Relaxed surfaces of Ag2ZnC4N4S4 (C2/c)

Miller indices refer to the conventional cell with roughly a = 19.7 Å, b = 7.7 Å, c = 7.8 Å, beta = 96.6°. A slab's termination, or an adsorbate's site, needn't be the most stable one. Unless it was free, the lattice is the bulk crystal's, which may come from another functional.

A (401) slab (20 Ag, 40 C, 40 N, 40 S and 10 Zn atoms), relaxed in r2SCAN+rVV10 with the first 50 atoms held:
150
Lattice="7.6472 0 0 3.8236 19.0697 0 0 0 38.3431" pbc="T T F"
C 3.541 0.121 15.921
C 7.231 8.323 16.093
Zn 2.558 5.506 16.279
C 7.231 2.689 16.465
C 3.541 10.891 16.638
N 6.344 8.154 16.835
Ag 6.872 14.368 16.842
S 6.803 17.964 16.855
S 6.833 11.763 16.966
N 3.694 4.19 17.151
N 3.953 10.055 17.335
S 0.814 2.482 17.52
S 4.668 15.351 17.631
Ag 4.599 18.947 17.645
N 1.303 6.091 17.652
C 4.106 3.354 17.849
C 8.063 11.556 18.022
Zn 5.089 8.739 18.207
C 8.063 5.922 18.393
C 4.106 14.124 18.566
S 4.668 2.127 18.783
N 8.95 11.387 18.763
Ag 8.422 17.601 18.77
S 8.461 14.996 18.895
N 3.953 7.423 19.079
N 3.694 13.288 19.264
S 6.833 5.715 19.448
Ag 6.872 3.11 19.573
N 6.344 9.324 19.58
S 10.626 18.584 19.56
C 3.541 6.587 19.777
C 7.231 14.789 19.95
Zn 2.558 11.972 20.136
C 7.231 9.155 20.321
C 3.541 17.357 20.494
Ag 3.049 1.764 20.698
S 2.979 5.36 20.712
N 6.344 14.62 20.691
S 6.833 18.229 20.823
N 3.694 10.656 21.008
N 3.953 16.521 21.192
S 8.461 8.948 21.377
S 0.845 2.747 21.488
Ag 8.422 6.343 21.501
N 8.95 12.557 21.508
C 4.106 9.82 21.706
C 8.063 18.022 21.878
Zn 5.089 15.205 22.064
C 8.063 12.388 22.25
C 7.93 1.521 22.423
S 4.133 14.025 6.763
Ag 5.237 16.088 7.342
S 7.055 17.688 7.685
C 3.088 14.015 8.018
N 9.976 13.968 8.906
C 7.578 16.79 8.94
S 11.003 17.412 8.918
Ag 6.128 0.496 9.257
S 4.335 2.138 9.565
N 7.974 16.173 9.854
C 4.435 17.456 10.151
Zn 9.04 14.678 10.452
C 3.845 1.199 10.805
S 0.417 1.806 10.768
N 5.213 17.437 11.019
Ag 1.419 3.968 11.212
N 7.898 13.377 11.368
S 3.261 5.542 11.609
N 3.486 0.553 11.713
N 10.394 15.096 11.783
C 7.012 1.756 12.027
C 7.409 12.583 12.064
Zn 6.341 18.134 12.459
C 3.567 15.079 12.611
C 3.737 4.49 12.762
S 7.148 5.202 12.778
N 6.256 1.673 12.911
S 6.738 11.396 12.987
Ag 6.557 7.521 13.326
N 7.55 16.857 13.31
N 4.08 3.758 13.607
S 4.509 8.864 13.698
S 4.711 15.105 13.779
N 5.018 18.636 13.796
C 8.226 5.048 14.004
C 7.947 15.994 13.984
Ag 4.962 12.6 14.221
Zn 5.076 2.288 14.348
C 4.15 18.497 14.562
C 4.018 7.713 14.747
N 1.349 4.911 14.869
Ag 8.396 11.084 14.929
S 8.482 14.736 14.899
S 8.421 8.496 14.986
N 3.942 0.964 15.224
N 3.648 6.909 15.511
N 6.358 2.843 15.707
S 2.98 12.104 15.679
S 10.593 18.319 15.652
Ag 10.645 15.729 15.755
Ag 4.65 4.982 22.588
N 8.936 17.869 22.636
S 4.701 2.392 22.691
S 4.668 8.607 22.664
N 4 13.802 22.832
N 7.529 0.677 23.119
S 6.813 5.975 23.444
Ag 6.898 9.627 23.414
S 6.873 12.215 23.358
N 6.298 15.8 23.474
C 3.629 12.999 23.596
C 3.498 2.214 23.781
Zn 10.219 18.423 23.996
Ag 2.685 8.111 24.122
C 7.069 15.664 24.339
C 7.348 4.717 24.359
N 2.629 2.075 24.547
S 2.936 5.606 24.564
S 3.138 11.847 24.645
N 3.568 16.953 24.736
N 7.745 3.854 25.033
Ag 8.738 13.19 25.017
S 8.557 9.315 25.356
N 9.038 19.038 25.432
S 8.147 15.509 25.565
C 3.91 16.221 25.581
C 4.08 5.633 25.732
Zn 1.307 2.577 25.884
C 7.885 8.128 26.279
C 8.282 18.955 26.316
N 0.338 1.089 26.63
N 4.9 5.615 26.56
S 4.386 15.169 26.734
N 7.396 7.334 26.975
Ag 6.228 16.743 27.131
N 2.435 3.274 27.324
C 7.625 0.442 27.538
S 7.23 18.905 27.575
Zn 6.254 6.033 27.891
C 3.213 3.255 28.192
N 7.32 4.538 28.489
S 10.96 18.573 28.778
Ag 5.343 1.146 29.086
S 4.292 3.299 29.425
C 7.717 3.922 29.403
N 5.318 6.743 29.437
C 4.559 6.696 30.326
S 8.24 3.023 30.658
Ag 2.41 4.623 31.001
S 3.514 6.686 31.58
